Relaxed crystal structures

Fe5CoAl6 (Cmmm), no spin, relaxed in r2SCAN:
{"group": "Cmmm", "cell": {"a": 4.018, "b": 12.053, "c": 5.674}, "sites": [["Fe", "2a", 0, 0, 0], ["Fe", "4i", 0, 0.3341, 0], ["Fe", "4j", 0, 0.3334, 0.5], ["Co", "2d", 0, 0, 0.5], ["Al", "4l", 0, 0.5, 0.2508], ["Al", "8n", 0, 0.1669, 0.2503]]}

Fe5Al4Si (P4/mmm), relaxed in r2SCAN:
{"group": "P4/mmm", "cell": {"a": 2.756, "c": 15.727}, "sites": [["Fe", "1a", 0, 0, 0], ["Fe", "2g", 0, 0, 0.2116], ["Fe", "2g", 0, 0, 0.415], ["Al", "2h", 0.5, 0.5, 0.1063], ["Al", "2h", 0.5, 0.5, 0.3179], ["Si", "1d", 0.5, 0.5, 0.5]]}

MnFe4Al3 (P4/mmm), relaxed in r2SCAN:
{"group": "P4/mmm", "cell": {"a": 2.636, "c": 14.756}, "sites": [["Mn", "1a", 0, 0, 0], ["Fe", "2h", 0.5, 0.5, 0.1272], ["Fe", "2h", 0.5, 0.5, 0.3749], ["Al", "1b", 0, 0, 0.5], ["Al", "2g", 0, 0, 0.2503]]}

Fe5Al3 (P4/mbm), relaxed in r2SCAN:
{"group": "P4/mbm", "cell": {"a": 8.88, "c": 2.603}, "sites": [["Fe", "2c", 0, 0.5, 0.5], ["Fe", "8j", 0.0681, 0.2347, 0.5], ["Al", "2a", 0, 0, 0], ["Al", "4g", 0.1817, 0.6817, 0]]}

Fe4Al3Ge (Pmmm), relaxed in r2SCAN:
{"group": "Pmmm", "cell": {"a": 3.75, "b": 3.687, "c": 7.401}, "sites": [["Fe", "1a", 0, 0, 0], ["Fe", "1c", 0, 0, 0.5], ["Fe", "2r", 0, 0.5, 0.2515], ["Ge", "1f", 0.5, 0.5, 0], ["Al", "1h", 0.5, 0.5, 0.5], ["Al", "2s", 0.5, 0, 0.2502]]}
